Relaxed structures: P63/mmc Hf(0001) on P-4m2 CdZnTe2(100) [zincblende (110)]

16 cells of Hf(0001) on 5 of CdZnTe2(100), with [11-20] along [001]; the film is strained by +0.5% and +0.2% in the plane and −0.1% along its normal. The learned potential PET-MAD placed the film on the substrate, for up to three pairs of terminations. DFT then relaxed up to 6 Å on each side of the interface, with the rest of the substrate held and the rest of the film rigid, and the same atoms of each slab alone.

The interface (Cd25Hf80Te50Zn25), relaxed in r2SCAN+rVV10:
180
Lattice="0 6.3806 0 -22.1525 0 0 0 0 46.08" pbc="T T F"
Te -19.942 4.465 6.799
Te -15.511 4.465 6.799
Te -11.08 4.465 6.799
Te -6.65 4.465 6.799
Te -2.219 4.465 6.799
Cd -17.726 5.92 7.518
Cd -13.295 5.92 7.518
Cd -8.865 5.92 7.518
Cd -4.434 5.92 7.518
Cd -0.004 5.92 7.518
Zn -19.94 3.23 9.105
Zn -15.509 3.23 9.105
Zn -11.079 3.23 9.105
Zn -6.648 3.23 9.105
Zn -2.218 3.23 9.105
Te -17.725 1.747 9.164
Te -13.294 1.747 9.164
Te -8.864 1.747 9.164
Te -4.434 1.747 9.164
Te -0.003 1.747 9.164
Cd -17.722 0 11.368
Cd -13.291 0 11.368
Cd -8.861 0 11.368
Cd -4.431 0 11.368
Cd 0 0 11.368
Te -19.937 4.653 11.368
Te -15.507 4.653 11.368
Te -11.076 4.653 11.368
Te -6.646 4.653 11.368
Te -2.215 4.653 11.368
Te -17.722 1.727 13.583
Te -13.291 1.727 13.583
Te -8.861 1.727 13.583
Te -4.431 1.727 13.583
Te 0 1.727 13.583
Zn -19.937 3.19 13.583
Zn -15.507 3.19 13.583
Zn -11.076 3.19 13.583
Zn -6.646 3.19 13.583
Zn -2.215 3.19 13.583
Cd -17.722 0 15.799
Cd -13.291 0 15.799
Cd -8.861 0 15.799
Cd -4.431 0 15.799
Cd 0 0 15.799
Te -19.937 4.653 15.799
Te -15.507 4.653 15.799
Te -11.076 4.653 15.799
Te -6.646 4.653 15.799
Te -2.215 4.653 15.799
Te -17.722 1.727 18.014
Te -13.291 1.727 18.014
Te -8.861 1.727 18.014
Te -4.431 1.727 18.014
Te 0 1.727 18.014
Zn -19.937 3.19 18.014
Zn -15.507 3.19 18.014
Zn -11.076 3.19 18.014
Zn -6.646 3.19 18.014
Zn -2.215 3.19 18.014
Cd -17.722 0 20.229
Cd -13.291 0 20.229
Cd -8.861 0 20.229
Cd -4.431 0 20.229
Cd 0 0 20.229
Te -19.937 4.653 20.229
Te -15.507 4.653 20.229
Te -11.076 4.653 20.229
Te -6.646 4.653 20.229
Te -2.215 4.653 20.229
Te -22.142 1.739 22.436
Te -8.88 1.701 22.45
Te -17.666 1.801 22.41
Zn -11.157 3.115 22.389
Zn -6.655 3.121 22.399
Zn -2.223 3.149 22.407
Zn -19.894 3.16 22.393
Te -13.338 1.681 22.532
Te -4.432 1.682 22.451
Zn -15.453 3.288 22.519
Cd -4.512 6.092 24.406
Te -19.912 4.702 24.516
Te -11.106 4.667 24.527
Cd -8.76 6.196 24.496
Cd -0.067 6.277 24.506
Cd -17.791 0.153 24.652
Te -6.68 4.342 24.736
Te -2.22 4.52 24.66
Te -15.485 4.941 24.656
Cd -13.165 0.172 25.003
Te -17.721 2.064 26.889
Te -13.442 2.29 26.94
Te -5.111 0.89 26.967
Te -21.727 0.886 27.113
Te -9.367 0.91 27.06
Zn -5.596 3.72 27.143
Zn -19.879 4.156 27.083
Zn -10.805 4.185 27.089
Zn -16.162 4.36 27.12
Zn -2.929 3.979 27.154
Hf -7.107 0.838 29.121
Hf -12.543 0.643 29.206
Hf -1.527 0.784 29.218
Hf -15.366 2.312 29.154
Hf -4.179 2.476 29.245
Hf -4.234 5.551 29.225
Hf -17.995 0.602 29.297
Hf -20.783 2.484 29.284
Hf -9.719 2.509 29.342
Hf -18.044 3.967 29.314
Hf -12.535 3.961 29.294
Hf -20.763 5.52 29.32
Hf -1.457 3.996 29.412
Hf -9.798 5.534 29.369
Hf -7.111 4.041 29.502
Hf -15.292 5.521 29.462
Hf -19.897 0.817 31.706
Hf -14.349 0.811 31.713
Hf -8.79 0.804 31.699
Hf -3.281 0.8 31.696
Hf -17.103 2.325 31.674
Hf -11.615 2.311 31.666
Hf -0.524 2.338 31.698
Hf -6.054 2.35 31.707
Hf -14.395 3.878 31.732
Hf -3.357 4.003 31.746
Hf -11.666 5.554 31.736
Hf -6.054 5.649 31.717
Hf -0.524 5.614 31.713
Hf -19.919 3.968 31.767
Hf -8.894 3.994 31.843
Hf -17.162 5.54 31.796
Hf -18.077 0.784 34.261
Hf -12.539 0.784 34.261
Hf -7 0.784 34.261
Hf -1.462 0.784 34.261
Hf -20.846 2.379 34.261
Hf -15.308 2.379 34.261
Hf -9.77 2.379 34.261
Hf -4.231 2.379 34.261
Hf -18.077 3.974 34.261
Hf -12.539 3.974 34.261
Hf -7 3.974 34.261
Hf -1.462 3.974 34.261
Hf -20.846 5.569 34.261
Hf -15.308 5.569 34.261
Hf -9.77 5.569 34.261
Hf -4.231 5.569 34.261
Hf -19.922 0.779 36.819
Hf -14.383 0.779 36.819
Hf -8.845 0.779 36.819
Hf -3.307 0.779 36.819
Hf -17.152 2.374 36.819
Hf -11.614 2.374 36.819
Hf -6.076 2.374 36.819
Hf -0.538 2.374 36.819
Hf -19.922 3.97 36.819
Hf -14.383 3.97 36.819
Hf -8.845 3.97 36.819
Hf -3.307 3.97 36.819
Hf -17.152 5.565 36.819
Hf -11.614 5.565 36.819
Hf -6.076 5.565 36.819
Hf -0.538 5.565 36.819
Hf -18.079 0.779 39.236
Hf -12.541 0.779 39.236
Hf -7.003 0.779 39.236
Hf -1.465 0.779 39.236
Hf -20.849 2.374 39.236
Hf -15.31 2.374 39.236
Hf -9.772 2.374 39.236
Hf -4.234 2.374 39.236
Hf -18.079 3.97 39.236
Hf -12.541 3.97 39.236
Hf -7.003 3.97 39.236
Hf -1.465 3.97 39.236
Hf -20.849 5.565 39.236
Hf -15.31 5.565 39.236
Hf -9.772 5.565 39.236
Hf -4.234 5.565 39.236

The strained slab of P63/mmc Hf(0001) alone (Hf80), relaxed in r2SCAN+rVV10:
80
Lattice="0 6.3806 0 -22.1525 0 0 0 0 23.04" pbc="T T F"
Hf -18.08 0.78 6.6
Hf -12.543 0.781 6.6
Hf -7.003 0.78 6.6
Hf -1.466 0.78 6.6
Hf -20.849 2.376 6.6
Hf -15.311 2.375 6.6
Hf -9.773 2.376 6.6
Hf -4.235 2.375 6.6
Hf -18.081 3.971 6.6
Hf -12.542 3.97 6.6
Hf -7.004 3.97 6.6
Hf -1.465 3.97 6.6
Hf -20.849 5.565 6.6
Hf -15.311 5.566 6.6
Hf -9.772 5.565 6.6
Hf -4.235 5.566 6.6
Hf -19.919 0.78 8.956
Hf -14.38 0.78 8.956
Hf -8.842 0.78 8.955
Hf -3.304 0.78 8.956
Hf -17.15 2.376 8.955
Hf -11.611 2.376 8.956
Hf -6.073 2.376 8.956
Hf -0.535 2.376 8.956
Hf -19.919 3.971 8.956
Hf -14.38 3.971 8.955
Hf -8.842 3.971 8.956
Hf -3.304 3.971 8.955
Hf -17.149 5.566 8.956
Hf -11.611 5.566 8.955
Hf -6.073 5.566 8.956
Hf -0.535 5.566 8.956
Hf -18.076 0.781 11.519
Hf -12.538 0.781 11.519
Hf -7 0.781 11.519
Hf -1.462 0.781 11.519
Hf -20.846 2.376 11.519
Hf -15.307 2.376 11.519
Hf -9.769 2.376 11.519
Hf -4.231 2.376 11.519
Hf -18.076 3.971 11.519
Hf -12.538 3.971 11.519
Hf -7 3.971 11.519
Hf -1.462 3.971 11.519
Hf -20.846 5.566 11.519
Hf -15.307 5.566 11.519
Hf -9.769 5.566 11.519
Hf -4.231 5.566 11.519
Hf -19.921 0.776 14.077
Hf -14.383 0.776 14.077
Hf -8.845 0.776 14.077
Hf -3.307 0.776 14.077
Hf -17.152 2.372 14.077
Hf -11.614 2.372 14.077
Hf -6.076 2.372 14.077
Hf -0.538 2.372 14.077
Hf -19.921 3.967 14.077
Hf -14.383 3.967 14.077
Hf -8.845 3.967 14.077
Hf -3.307 3.967 14.077
Hf -17.152 5.562 14.077
Hf -11.614 5.562 14.077
Hf -6.076 5.562 14.077
Hf -0.538 5.562 14.077
Hf -18.079 0.776 16.494
Hf -12.541 0.776 16.494
Hf -7.003 0.776 16.494
Hf -1.465 0.776 16.494
Hf -20.848 2.372 16.494
Hf -15.31 2.372 16.494
Hf -9.772 2.372 16.494
Hf -4.234 2.372 16.494
Hf -18.079 3.967 16.494
Hf -12.541 3.967 16.494
Hf -7.003 3.967 16.494
Hf -1.465 3.967 16.494
Hf -20.848 5.562 16.494
Hf -15.31 5.562 16.494
Hf -9.772 5.562 16.494
Hf -4.234 5.562 16.494

The interface (Cd25Hf80Te50Zn25), relaxed in r2SCAN+rVV10:
180
Lattice="0 6.3806 0 -22.1525 0 0 0 0 46.08" pbc="T T F"
Te -17.724 1.645 6.672
Te -13.293 1.645 6.672
Te -8.863 1.645 6.672
Te -4.432 1.645 6.672
Te -0.002 1.645 6.672
Zn -19.941 2.778 7.461
Zn -15.51 2.778 7.461
Zn -11.079 2.778 7.461
Zn -6.649 2.778 7.461
Zn -2.219 2.778 7.461
Cd -17.721 0.088 9.016
Cd -13.29 0.088 9.016
Cd -8.86 0.088 9.016
Cd -4.429 0.088 9.016
Cd 0.002 0.088 9.016
Te -19.938 4.718 9.185
Te -15.507 4.718 9.185
Te -11.077 4.718 9.185
Te -6.646 4.718 9.185
Te -2.216 4.718 9.185
Te -17.722 1.727 11.34
Te -13.291 1.727 11.34
Te -8.861 1.727 11.34
Te -4.431 1.727 11.34
Te 0 1.727 11.34
Zn -19.937 3.19 11.34
Zn -15.507 3.19 11.34
Zn -11.076 3.19 11.34
Zn -6.646 3.19 11.34
Zn -2.215 3.19 11.34
Cd -17.722 0 13.556
Cd -13.291 0 13.556
Cd -8.861 0 13.556
Cd -4.431 0 13.556
Cd 0 0 13.556
Te -19.937 4.653 13.556
Te -15.507 4.653 13.556
Te -11.076 4.653 13.556
Te -6.646 4.653 13.556
Te -2.215 4.653 13.556
Te -17.722 1.727 15.771
Te -13.291 1.727 15.771
Te -8.861 1.727 15.771
Te -4.431 1.727 15.771
Te 0 1.727 15.771
Zn -19.937 3.19 15.771
Zn -15.507 3.19 15.771
Zn -11.076 3.19 15.771
Zn -6.646 3.19 15.771
Zn -2.215 3.19 15.771
Cd -17.722 0 17.986
Cd -13.291 0 17.986
Cd -8.861 0 17.986
Cd -4.431 0 17.986
Cd 0 0 17.986
Te -19.937 4.653 17.986
Te -15.507 4.653 17.986
Te -11.076 4.653 17.986
Te -6.646 4.653 17.986
Te -2.215 4.653 17.986
Te -17.722 1.727 20.201
Te -13.291 1.727 20.201
Te -8.861 1.727 20.201
Te -4.431 1.727 20.201
Te 0 1.727 20.201
Zn -19.937 3.19 20.201
Zn -15.507 3.19 20.201
Zn -11.076 3.19 20.201
Zn -6.646 3.19 20.201
Zn -2.215 3.19 20.201
Te -6.591 4.763 22.34
Cd -17.738 6.278 22.321
Te -19.956 4.6 22.444
Te -15.507 4.607 22.432
Te -11.083 4.631 22.448
Te -2.25 4.669 22.44
Cd -13.297 6.337 22.381
Cd -8.875 6.335 22.362
Cd -0.023 6.324 22.362
Cd -4.379 0.116 22.509
Te -0.107 1.717 24.532
Te -8.739 1.762 24.487
Zn -15.595 2.966 24.501
Te -17.784 1.482 24.613
Te -13.281 1.657 24.602
Zn -19.967 3.004 24.571
Zn -11.024 3.065 24.6
Zn -6.612 3.381 24.565
Te -4.39 1.95 24.665
Zn -2.169 3.413 24.816
Te -6.541 4.903 26.901
Cd -21.766 0.63 27.039
Cd -8.842 0.687 27.041
Te -2.306 5.095 26.973
Cd -16.878 0.598 27.145
Cd -13.832 0.612 27.126
Te -20.212 3.866 27.115
Te -15.975 3.873 27.061
Cd -5.326 1.281 27.167
Te -10.674 3.871 27.161
Hf -18.089 3.765 29.224
Hf -4.267 5.234 29.215
Hf -1.463 3.573 29.348
Hf -12.588 3.749 29.331
Hf -1.446 0.501 29.401
Hf -15.283 2.145 29.404
Hf -9.719 2.104 29.446
Hf -6.892 3.522 29.378
Hf -20.726 5.434 29.436
Hf -9.738 5.422 29.405
Hf -15.244 5.46 29.386
Hf -6.992 0.494 29.481
Hf -20.818 2.105 29.476
Hf -12.512 0.573 29.625
Hf -18.156 0.592 29.723
Hf -4.18 2.076 29.662
Hf -19.829 3.74 31.811
Hf -14.323 3.769 31.827
Hf -8.782 3.774 31.816
Hf -5.987 5.25 31.789
Hf -0.497 5.24 31.776
Hf -3.279 0.409 31.857
Hf -8.856 0.534 31.897
Hf -14.425 0.571 31.909
Hf -6.081 2.099 31.932
Hf -0.574 2.106 31.856
Hf -17.103 2.219 31.887
Hf -11.581 2.21 31.867
Hf -3.243 3.767 31.858
Hf -17.097 5.272 31.864
Hf -11.571 5.275 31.857
Hf -19.982 0.547 31.986
Hf -18.057 0.537 34.398
Hf -12.519 0.537 34.398
Hf -6.981 0.537 34.398
Hf -1.443 0.537 34.398
Hf -20.826 2.132 34.398
Hf -15.288 2.132 34.398
Hf -9.75 2.132 34.398
Hf -4.212 2.132 34.398
Hf -18.057 3.727 34.398
Hf -12.519 3.727 34.398
Hf -6.981 3.727 34.398
Hf -1.443 3.727 34.398
Hf -20.826 5.322 34.398
Hf -15.288 5.322 34.398
Hf -9.75 5.322 34.398
Hf -4.212 5.322 34.398
Hf -19.902 0.532 36.956
Hf -14.364 0.532 36.956
Hf -8.826 0.532 36.956
Hf -3.288 0.532 36.956
Hf -17.133 2.127 36.956
Hf -11.595 2.127 36.956
Hf -6.057 2.127 36.956
Hf -0.519 2.127 36.956
Hf -19.902 3.722 36.956
Hf -14.364 3.722 36.956
Hf -8.826 3.722 36.956
Hf -3.288 3.722 36.956
Hf -17.133 5.317 36.956
Hf -11.595 5.317 36.956
Hf -6.057 5.317 36.956
Hf -0.519 5.317 36.956
Hf -18.06 0.532 39.372
Hf -12.522 0.532 39.372
Hf -6.984 0.532 39.372
Hf -1.446 0.532 39.372
Hf -20.829 2.127 39.372
Hf -15.291 2.127 39.372
Hf -9.753 2.127 39.372
Hf -4.215 2.127 39.372
Hf -18.06 3.723 39.372
Hf -12.522 3.723 39.372
Hf -6.984 3.723 39.372
Hf -1.446 3.723 39.372
Hf -20.829 5.318 39.372
Hf -15.291 5.318 39.372
Hf -9.753 5.318 39.372
Hf -4.215 5.318 39.372
